Relaxed structures: amorphous Al0.7Er0.3O1.5 on 4H-SiC

The learned potential PET-MAD made the insulator by melting and quenching. DFT then relaxed each cell, the stacks only partly.

A periodic stack with two interfaces, and hydrogen caps where the channel is cut (Al31C120Er13H24O78Si120), relaxed in r2SCAN:
386
Lattice="9.2284 5.328 0 -9.2284 5.328 0 0 0 45.6474" pbc="T T T"
Si -1.541 2.637 0.016
Si -0.015 5.318 0.022
Si 6.162 5.336 -0.001
Si 1.562 7.946 0.037
Si 4.646 7.947 0.019
Si 1.525 2.628 0.079
Si 3.082 5.283 0.125
C -4.639 4.425 0.534
C 1.548 9.747 0.539
C -1.545 4.43 0.61
C 1.522 4.412 0.64
C -6.148 7.067 0.601
C -3.07 7.116 0.561
C 0.021 7.089 0.646
C -1.538 9.747 0.606
C -3.066 1.774 0.677
C -0.004 1.759 0.653
C 4.629 4.43 0.655
C 3.09 7.079 0.65
Si -3.074 1.777 2.531
Si -0.003 1.772 2.527
Si -7.685 4.437 2.484
Si -4.624 4.441 2.477
Si -1.541 4.438 2.504
Si 1.531 4.432 2.536
Si 4.623 4.436 2.526
Si -6.148 7.087 2.5
Si -3.074 7.111 2.478
Si 0.001 7.103 2.522
Si 3.08 7.1 2.538
Si -1.539 9.762 2.498
C -1.538 0.888 3.142
C 1.538 0.888 3.142
C -6.152 3.552 3.142
C -3.076 3.552 3.142
C 0 3.552 3.142
C 3.076 3.552 3.142
C 6.152 3.552 3.142
C -4.614 6.216 3.142
C -1.538 6.216 3.142
C 1.538 6.216 3.142
C 4.614 6.216 3.142
C 0 8.88 3.142
Si -1.538 0.888 5.036
Si 1.538 0.888 5.036
Si -6.152 3.552 5.036
Si -3.076 3.552 5.036
Si 0 3.552 5.036
Si 3.076 3.552 5.036
Si 6.152 3.552 5.036
Si -4.614 6.216 5.036
Si -1.538 6.216 5.036
Si 1.538 6.216 5.036
Si 4.614 6.216 5.036
Si 0 8.88 5.036
C -3.076 1.776 5.666
C 0 1.776 5.666
C 3.076 1.776 5.666
C -7.69 4.44 5.666
C -4.614 4.44 5.666
C -1.538 4.44 5.666
C 1.538 4.44 5.666
C 4.614 4.44 5.666
C 7.69 4.44 5.666
C -3.076 7.104 5.666
C 0 7.104 5.666
C 3.076 7.104 5.666
Si -3.076 1.776 7.554
Si 0 1.776 7.554
Si 3.076 1.776 7.554
Si -7.69 4.44 7.554
Si -4.614 4.44 7.554
Si -1.538 4.44 7.554
Si 1.538 4.44 7.554
Si 4.614 4.44 7.554
Si 7.69 4.44 7.554
Si -3.076 7.104 7.554
Si 0 7.104 7.554
Si 3.076 7.104 7.554
C 0 0 8.178
C -4.614 2.664 8.178
C -1.538 2.664 8.178
C 1.538 2.664 8.178
C 4.614 2.664 8.178
C -6.152 5.328 8.178
C -3.076 5.328 8.178
C 0 5.328 8.178
C 3.076 5.328 8.178
C 6.152 5.328 8.178
C -1.538 7.992 8.178
C 1.538 7.992 8.178
Si 0 0 10.071
Si -4.614 2.664 10.071
Si -1.538 2.664 10.071
Si 1.538 2.664 10.071
Si 4.614 2.664 10.071
Si -6.152 5.328 10.071
Si -3.076 5.328 10.071
Si 0 5.328 10.071
Si 3.076 5.328 10.071
Si 6.152 5.328 10.071
Si -1.538 7.992 10.071
Si 1.538 7.992 10.071
C -3.076 1.776 10.702
C 0 1.776 10.702
C 3.076 1.776 10.702
C -7.69 4.44 10.702
C -4.614 4.44 10.702
C -1.538 4.44 10.702
C 1.538 4.44 10.702
C 4.614 4.44 10.702
C 7.69 4.44 10.702
C -3.076 7.104 10.702
C 0 7.104 10.702
C 3.076 7.104 10.702
H -3.076 1.776 11.772
H 0 1.776 11.772
H 3.076 1.776 11.772
H -7.69 4.44 11.772
H -4.614 4.44 11.772
H -1.538 4.44 11.772
H 1.538 4.44 11.772
H 4.614 4.44 11.772
H 7.69 4.44 11.772
H -3.076 7.104 11.772
H 0 7.104 11.772
H 3.076 7.104 11.772
H -3.076 1.776 15.632
H 0 1.776 15.632
H 3.076 1.776 15.632
H -7.69 4.44 15.632
H -4.614 4.44 15.632
H -1.538 4.44 15.632
H 1.538 4.44 15.632
H 4.614 4.44 15.632
H 7.69 4.44 15.632
H -3.076 7.104 15.632
H 0 7.104 15.632
H 3.076 7.104 15.632
C -3.076 1.776 16.702
C 0 1.776 16.702
C 3.076 1.776 16.702
C -7.69 4.44 16.702
C -4.614 4.44 16.702
C -1.538 4.44 16.702
C 1.538 4.44 16.702
C 4.614 4.44 16.702
C 7.69 4.44 16.702
C -3.076 7.104 16.702
C 0 7.104 16.702
C 3.076 7.104 16.702
Si 0 0 17.333
Si -4.614 2.664 17.333
Si -1.538 2.664 17.333
Si 1.538 2.664 17.333
Si 4.614 2.664 17.333
Si -6.152 5.328 17.333
Si -3.076 5.328 17.333
Si 0 5.328 17.333
Si 3.076 5.328 17.333
Si 6.152 5.328 17.333
Si -1.538 7.992 17.333
Si 1.538 7.992 17.333
C 0 0 19.227
C -4.614 2.664 19.227
C -1.538 2.664 19.227
C 1.538 2.664 19.227
C 4.614 2.664 19.227
C -6.152 5.328 19.227
C -3.076 5.328 19.227
C 0 5.328 19.227
C 3.076 5.328 19.227
C 6.152 5.328 19.227
C -1.538 7.992 19.227
C 1.538 7.992 19.227
Si -3.076 1.776 19.85
Si 0 1.776 19.85
Si 3.076 1.776 19.85
Si -7.69 4.44 19.85
Si -4.614 4.44 19.85
Si -1.538 4.44 19.85
Si 1.538 4.44 19.85
Si 4.614 4.44 19.85
Si 7.69 4.44 19.85
Si -3.076 7.104 19.85
Si 0 7.104 19.85
Si 3.076 7.104 19.85
C -3.076 1.776 21.738
C 0 1.776 21.738
C 3.076 1.776 21.738
C -7.69 4.44 21.738
C -4.614 4.44 21.738
C -1.538 4.44 21.738
C 1.538 4.44 21.738
C 4.614 4.44 21.738
C 7.69 4.44 21.738
C -3.076 7.104 21.738
C 0 7.104 21.738
C 3.076 7.104 21.738
Si -1.538 0.888 22.369
Si 1.538 0.888 22.369
Si -6.152 3.552 22.369
Si -3.076 3.552 22.369
Si 0 3.552 22.369
Si 3.076 3.552 22.369
Si 6.152 3.552 22.369
Si -4.614 6.216 22.369
Si -1.538 6.216 22.369
Si 1.538 6.216 22.369
Si 4.614 6.216 22.369
Si 0 8.88 22.369
C -1.538 0.888 24.262
C 1.538 0.888 24.262
C -6.152 3.552 24.262
C -3.076 3.552 24.262
C 0 3.552 24.262
C 3.076 3.552 24.262
C 6.152 3.552 24.262
C -4.614 6.216 24.262
C -1.538 6.216 24.262
C 1.538 6.216 24.262
C 4.614 6.216 24.262
C 0 8.88 24.262
Si -3.084 1.782 24.904
Si 0.002 1.776 24.915
Si -7.698 4.444 24.934
Si -4.615 4.441 24.914
Si -1.537 4.44 24.899
Si 1.534 4.438 24.87
Si 4.616 4.441 24.867
Si 7.692 4.447 24.895
Si -6.156 7.091 24.886
Si -3.076 7.1 24.867
Si 0.005 7.113 24.9
Si 3.083 7.107 24.896
C 1.534 4.447 26.731
C -3.074 7.102 26.743
C -3.101 1.798 26.786
C 0.007 1.792 26.812
C 4.612 4.439 26.757
C -4.62 4.455 26.822
C -1.535 4.453 26.8
C 7.679 4.463 26.761
C -6.157 7.086 26.77
C 0.01 7.133 26.801
C 3.094 7.115 26.808
C -7.709 4.46 26.881
Si 3.077 5.318 27.302
Si -4.617 7.98 27.273
Si -1.547 2.665 27.416
Si 1.549 2.677 27.412
Si -3.07 5.335 27.395
Si 0.007 5.338 27.393
Si 6.142 5.349 27.407
Si -1.545 8.033 27.38
Si 1.557 8.006 27.428
Si -4.607 2.694 27.5
Si -6.159 5.341 27.503
Si 9.168 5.361 27.511
O -1.657 2.627 29.022
O 1.805 2.77 29.013
O 3.011 5.212 29.018
O 0.175 5.404 29.011
O 6.09 5.393 29.014
O -4.603 7.975 28.979
O -1.728 7.997 28.985
O 8.932 5.429 29.111
O -3.047 5.476 29.075
O 1.792 7.845 29.121
O -4.692 2.883 29.173
O -6.155 5.268 29.157
Al -3.073 7.17 29.645
Al 3.201 3.53 29.692
Al 1.584 6.13 29.669
Al 7.46 5.804 30.018
Al -6.072 3.776 30.115
Er -2.78 3.595 30.54
O -2.115 1.701 31.347
O -3.421 7.325 31.343
O 3.277 3.384 31.395
O -4.785 4.282 31.406
O 7.294 4.587 31.422
O 1.745 6.184 31.386
O 1.837 9.198 31.467
O -0.718 7.317 31.568
Er -5.49 6.528 31.789
Al 0.908 7.689 31.821
Al -2.068 8.264 31.995
O 1.764 1.189 32.561
Al 7.279 5.877 32.663
Er 2.159 4.501 32.829
O -2.483 4.229 32.858
Al -8.077 4.878 32.956
Al -4.212 4.197 33.166
O -0.376 0.414 33.446
O 0.241 3.625 33.392
O 0.784 8.338 33.48
O -4.944 5.71 33.697
O -2.019 8.575 33.781
Al 0.83 1.994 33.94
O 6.082 5.788 33.903
O 2.814 6.135 33.918
Al -1.18 4.484 34.038
O -4.812 2.854 34.075
Al 4.497 6.242 34.508
Al -0.581 7.824 34.511
O -0.929 6.16 34.571
O 2.421 2.639 34.663
O -7.609 5.019 34.789
Al 6.255 4.105 35.041
O 4.479 4.336 34.952
Er 2.44 8.014 34.985
O 0.05 1.768 35.56
O -1.452 4.042 35.741
Er -5.78 5.982 35.697
Al 0.039 0.025 35.789
Al 3.157 3.638 35.883
O 7.522 4.998 36.022
O 0.301 8.286 36.028
O 4.073 6.807 36.178
O -2.889 8.044 36.275
O -3.974 5.187 36.396
Er -2.019 6.026 36.638
Al -0.829 2.747 36.728
O 2.25 4.946 36.65
O -6.413 3.833 36.86
O 3.705 2.523 37.221
O -2.374 2.068 37.284
Er -4.275 3.267 37.269
O 5.171 4.829 37.503
Al 6.74 5.681 37.46
Al 1.175 8.942 37.466
O -8.694 5.24 37.556
Al 3.628 5.773 37.622
Al -3.837 8.312 37.806
Al 0.985 4.731 37.948
O 0.317 3.152 37.982
O -0.277 5.936 38.144
O -3.017 6.843 38.599
O 3.857 7.1 38.767
O 2.351 4.981 39.094
O 7.317 5.371 39.056
O 0.83 8.406 39.103
O -3.803 4.088 39.198
O 5.152 3.587 39.697
Al -3.7 5.694 39.832
Er 0.07 10.346 39.813
Er 3.138 2.968 39.858
Er -1.09 7.086 39.898
Er 2.12 6.916 40.248
Al 6.435 4.59 40.434
O -5.248 6.227 40.549
Er 5.021 7.745 40.558
O -1.313 9.023 40.79
O -2.368 5.77 40.973
O -6.098 3.54 41.15
O -7.822 5.887 41.531
O 6.208 5.96 41.46
Al -6.165 5.172 41.633
O 0.333 6.695 41.564
O 2.543 3.466 41.691
O 3.515 6.419 41.708
O -2.88 3.042 42.01
Er -1.754 4.619 42.671
Al 6.438 6.879 43.019
Al 1.302 0.967 43.247
Al 0.111 7.078 43.245
Al 3.01 3.597 43.292
Al 3.216 6.866 43.311
O -6.372 5.441 43.745
O 0.025 0.142 44.017
O -1.586 2.577 44.028
O 1.585 2.598 44.026
O 4.383 2.824 44.006
O -3.127 5.337 43.995
O -0.038 5.433 44.009
O 1.68 7.672 43.972
O 4.591 7.689 44.025
O -1.204 7.933 43.98
O 2.998 5.24 44.087
O 6.179 5.486 44.057
Si -6.158 5.322 45.483
Si 4.608 2.674 45.603
Si -3.089 5.333 45.591
Si 9.197 5.317 45.631
Si -1.5 7.985 45.582

A periodic stack with two interfaces, and hydrogen caps where the channel is cut (Al31C120Er13H24O78Si120), relaxed in r2SCAN:
386
Lattice="9.2284 5.328 0 -9.2284 5.328 0 0 0 45.2026" pbc="T T T"
Si -1.518 2.616 -0.001
Si -3.066 5.339 0.021
Si 6.171 5.328 0.016
Si 0.032 10.631 0.032
Si 0.026 5.316 0.079
Si -1.51 7.986 0.135
C -6.14 7.1 0.492
C 3.128 7.111 0.542
C -3.056 1.765 0.615
C 0.017 1.759 0.64
C -7.655 4.423 0.597
C -4.591 4.433 0.566
C -1.529 4.415 0.601
C 1.556 4.428 0.619
C 4.637 4.432 0.624
C -1.516 9.762 0.647
C -3.066 7.101 0.661
C 0.024 7.091 0.654
Si 0.004 1.773 2.518
Si -7.678 4.436 2.493
Si -4.614 4.435 2.484
Si -1.539 4.431 2.514
Si 1.542 4.435 2.511
Si 4.617 4.438 2.505
Si -6.151 7.103 2.462
Si -3.081 7.103 2.533
Si 0.008 7.103 2.535
Si 3.092 7.109 2.467
Si 6.15 7.101 2.505
Si -1.535 9.768 2.533
C -1.538 0.888 3.142
C 1.538 0.888 3.142
C -6.152 3.552 3.142
C -3.076 3.552 3.142
C 0 3.552 3.142
C 3.076 3.552 3.142
C 6.152 3.552 3.142
C -4.614 6.216 3.142
C -1.538 6.216 3.142
C 1.538 6.216 3.142
C 4.614 6.216 3.142
C 0 8.88 3.142
Si -1.538 0.888 5.036
Si 1.538 0.888 5.036
Si -6.152 3.552 5.036
Si -3.076 3.552 5.036
Si 0 3.552 5.036
Si 3.076 3.552 5.036
Si 6.152 3.552 5.036
Si -4.614 6.216 5.036
Si -1.538 6.216 5.036
Si 1.538 6.216 5.036
Si 4.614 6.216 5.036
Si 0 8.88 5.036
C -3.076 1.776 5.666
C 0 1.776 5.666
C 3.076 1.776 5.666
C -7.69 4.44 5.666
C -4.614 4.44 5.666
C -1.538 4.44 5.666
C 1.538 4.44 5.666
C 4.614 4.44 5.666
C 7.69 4.44 5.666
C -3.076 7.104 5.666
C 0 7.104 5.666
C 3.076 7.104 5.666
Si -3.076 1.776 7.554
Si 0 1.776 7.554
Si 3.076 1.776 7.554
Si -7.69 4.44 7.554
Si -4.614 4.44 7.554
Si -1.538 4.44 7.554
Si 1.538 4.44 7.554
Si 4.614 4.44 7.554
Si 7.69 4.44 7.554
Si -3.076 7.104 7.554
Si 0 7.104 7.554
Si 3.076 7.104 7.554
C 0 0 8.178
C -4.614 2.664 8.178
C -1.538 2.664 8.178
C 1.538 2.664 8.178
C 4.614 2.664 8.178
C -6.152 5.328 8.178
C -3.076 5.328 8.178
C 0 5.328 8.178
C 3.076 5.328 8.178
C 6.152 5.328 8.178
C -1.538 7.992 8.178
C 1.538 7.992 8.178
Si 0 0 10.071
Si -4.614 2.664 10.071
Si -1.538 2.664 10.071
Si 1.538 2.664 10.071
Si 4.614 2.664 10.071
Si -6.152 5.328 10.071
Si -3.076 5.328 10.071
Si 0 5.328 10.071
Si 3.076 5.328 10.071
Si 6.152 5.328 10.071
Si -1.538 7.992 10.071
Si 1.538 7.992 10.071
C -3.076 1.776 10.702
C 0 1.776 10.702
C 3.076 1.776 10.702
C -7.69 4.44 10.702
C -4.614 4.44 10.702
C -1.538 4.44 10.702
C 1.538 4.44 10.702
C 4.614 4.44 10.702
C 7.69 4.44 10.702
C -3.076 7.104 10.702
C 0 7.104 10.702
C 3.076 7.104 10.702
H -3.076 1.776 11.772
H 0 1.776 11.772
H 3.076 1.776 11.772
H -7.69 4.44 11.772
H -4.614 4.44 11.772
H -1.538 4.44 11.772
H 1.538 4.44 11.772
H 4.614 4.44 11.772
H 7.69 4.44 11.772
H -3.076 7.104 11.772
H 0 7.104 11.772
H 3.076 7.104 11.772
H -3.076 1.776 15.632
H 0 1.776 15.632
H 3.076 1.776 15.632
H -7.69 4.44 15.632
H -4.614 4.44 15.632
H -1.538 4.44 15.632
H 1.538 4.44 15.632
H 4.614 4.44 15.632
H 7.69 4.44 15.632
H -3.076 7.104 15.632
H 0 7.104 15.632
H 3.076 7.104 15.632
C -3.076 1.776 16.702
C 0 1.776 16.702
C 3.076 1.776 16.702
C -7.69 4.44 16.702
C -4.614 4.44 16.702
C -1.538 4.44 16.702
C 1.538 4.44 16.702
C 4.614 4.44 16.702
C 7.69 4.44 16.702
C -3.076 7.104 16.702
C 0 7.104 16.702
C 3.076 7.104 16.702
Si 0 0 17.333
Si -4.614 2.664 17.333
Si -1.538 2.664 17.333
Si 1.538 2.664 17.333
Si 4.614 2.664 17.333
Si -6.152 5.328 17.333
Si -3.076 5.328 17.333
Si 0 5.328 17.333
Si 3.076 5.328 17.333
Si 6.152 5.328 17.333
Si -1.538 7.992 17.333
Si 1.538 7.992 17.333
C 0 0 19.227
C -4.614 2.664 19.227
C -1.538 2.664 19.227
C 1.538 2.664 19.227
C 4.614 2.664 19.227
C -6.152 5.328 19.227
C -3.076 5.328 19.227
C 0 5.328 19.227
C 3.076 5.328 19.227
C 6.152 5.328 19.227
C -1.538 7.992 19.227
C 1.538 7.992 19.227
Si -3.076 1.776 19.85
Si 0 1.776 19.85
Si 3.076 1.776 19.85
Si -7.69 4.44 19.85
Si -4.614 4.44 19.85
Si -1.538 4.44 19.85
Si 1.538 4.44 19.85
Si 4.614 4.44 19.85
Si 7.69 4.44 19.85
Si -3.076 7.104 19.85
Si 0 7.104 19.85
Si 3.076 7.104 19.85
C -3.076 1.776 21.738
C 0 1.776 21.738
C 3.076 1.776 21.738
C -7.69 4.44 21.738
C -4.614 4.44 21.738
C -1.538 4.44 21.738
C 1.538 4.44 21.738
C 4.614 4.44 21.738
C 7.69 4.44 21.738
C -3.076 7.104 21.738
C 0 7.104 21.738
C 3.076 7.104 21.738
Si -1.538 0.888 22.369
Si 1.538 0.888 22.369
Si -6.152 3.552 22.369
Si -3.076 3.552 22.369
Si 0 3.552 22.369
Si 3.076 3.552 22.369
Si 6.152 3.552 22.369
Si -4.614 6.216 22.369
Si -1.538 6.216 22.369
Si 1.538 6.216 22.369
Si 4.614 6.216 22.369
Si 0 8.88 22.369
C -1.538 0.888 24.262
C 1.538 0.888 24.262
C -6.152 3.552 24.262
C -3.076 3.552 24.262
C 0 3.552 24.262
C 3.076 3.552 24.262
C 6.152 3.552 24.262
C -4.614 6.216 24.262
C -1.538 6.216 24.262
C 1.538 6.216 24.262
C 4.614 6.216 24.262
C 0 8.88 24.262
Si -0.002 1.774 24.906
Si -7.697 4.446 24.882
Si -4.616 4.437 24.894
Si -1.536 4.437 24.891
Si 1.539 4.439 24.889
Si 4.608 4.436 24.933
Si 7.683 4.446 24.91
Si -6.151 7.102 24.901
Si -3.08 7.105 24.895
Si -0.011 7.11 24.877
Si 3.074 7.103 24.891
Si 6.141 7.105 24.928
C -0.018 1.777 26.794
C 3.06 1.773 26.799
C -4.631 4.444 26.788
C -1.542 4.438 26.772
C 1.528 4.447 26.762
C -7.718 4.459 26.767
C 7.654 4.461 26.827
C -3.098 7.107 26.785
C -0.043 7.133 26.76
C 3.046 7.112 26.777
C 4.583 4.432 26.892
C 6.108 7.117 26.864
Si 1.492 8.019 27.318
Si -1.543 2.676 27.432
Si 1.515 2.681 27.414
Si -6.174 5.323 27.385
Si -3.075 5.306 27.39
Si -0.009 5.34 27.373
Si 3.024 5.341 27.442
Si -1.576 8.01 27.397
Si -0.022 0.014 27.459
Si 6.119 5.342 27.507
Si -4.646 7.953 27.481
Si 4.551 8.027 27.467
O -1.524 2.697 29.034
O 1.6 2.684 29.021
O -6.242 5.197 29.043
O -3.035 5.381 29.012
O 0.145 5.502 28.961
O 1.496 8.016 29.001
O 2.937 5.518 29.117
O -1.748 8.029 29.108
O 4.306 8.097 29.129
O -0.059 10.582 29.093
O 6.091 5.342 29.188
O -4.567 7.737 29.151
Al -3.071 6.946 29.705
Al 1.447 6.352 29.793
Al 2.78 8.927 29.993
Er 7.764 4.484 30.443
Er 2.301 1.452 30.483
Er 4.589 6.329 30.551
Al -1.363 2.704 30.7
O 2.751 7.422 31.076
O -7.024 4.738 31.334
O 0.565 6.162 31.296
O 0.003 1.795 31.436
O -2.575 6.644 31.411
O -2.897 2.017 31.453
O -1.493 4.104 31.78
Al -1.024 5.787 31.846
O -5.254 7.344 32.118
O 6.024 3.912 32.202
O -0.398 9.38 32.379
O 3.644 5.296 32.544
Al 4.357 3.687 32.685
Al -3.816 6.454 32.7
Al -2.969 3.144 32.829
Al 1.217 9.934 32.765
Er 1.812 6.641 32.92
Al 0.09 2.259 33.137
O -3.568 4.802 33.27
O 1.199 3.572 33.389
O -0.67 6.419 33.509
O 1.002 0.773 33.774
O -4.459 2.59 33.838
O 2.06 8.745 33.79
O -1.532 2.7 33.948
Er -1.852 8.981 33.926
O 6.615 5.58 34.444
O -3.353 7.087 34.368
O 3.974 3.478 34.55
Al -5.635 3.821 34.604
Al 2.199 3.826 34.727
Er -1.852 5.238 34.808
Er 4.576 6.025 34.859
O -5.834 5.649 35.079
O 2.303 5.619 35.061
Al -1.979 1.675 35.44
Al -7.727 6.122 35.534
Al -4.822 7.15 35.484
O -0.399 1.095 35.947
O 2.02 2.526 35.981
O 0.002 4.814 36.099
O 3.616 8.227 36.153
O -1.187 8.973 36.219
O -2.382 3.477 36.315
Al 1.311 5.888 36.527
O 5.783 6.64 36.579
O -2.064 6.098 36.827
Al -4.009 2.93 37.015
O -7.876 4.975 36.954
Al 8.76 5.057 37.061
O -4.499 7.152 37.249
O 0.744 7.323 37.31
Al -1.085 7.566 37.289
Al -1.163 4.28 37.4
Al 1.595 3.165 37.6
O 2.213 4.846 37.675
O -4.495 4.306 37.986
O -0.061 3.084 38.05
Er 2.51 8.824 38.12
Al -3.451 5.772 38.277
O 8.189 5.567 38.634
O 3.68 7.045 38.785
O -1.82 7.874 38.811
O 2.394 2.329 38.888
Al 4.167 2.413 38.898
O -1.96 4.812 38.903
Al 3.23 5.324 39.044
O 4.552 4.157 39.161
Er 0.192 1.737 39.802
O -4.27 6.422 39.794
Er 6.497 5.228 39.944
Al -1.127 7.886 40.389
O 0.461 8.559 40.418
Al -1.458 4.555 40.561
O 2.603 5.746 40.651
Al 3.683 7.222 40.66
O -5.931 3.594 40.89
O 0.039 3.719 40.868
O 5.269 6.649 41.073
O -1.305 6.262 41.236
O -1.418 1.323 41.325
O -2.365 8.908 41.257
O -2.803 3.824 41.391
O 1.204 0.952 41.45
Er -4.529 5.024 41.857
Er 1.433 9.514 42.095
Al -2.854 2.195 42.263
Er 1.55 4.624 42.266
Al -0.035 1.554 42.658
Al 6.292 3.638 42.902
Al -1.46 6.265 42.978
O -4.216 2.752 43.438
O -6.052 5.163 43.437
O -1.469 2.432 43.544
O 1.22 2.723 43.502
O 1.443 7.95 43.535
O -4.323 8.074 43.501
O 3.054 5.202 43.564
O 6.257 5.243 43.574
O -9.177 5.349 43.592
O -0.066 5.407 43.595
O -2.946 5.505 43.551
O -1.585 7.928 43.626
Si -4.533 2.665 45.06
Si 1.511 2.663 45.147
Si -6.125 5.292 45.083
Si -4.576 8.006 45.136
Si 1.563 7.968 45.139
Si 3.112 5.317 45.163
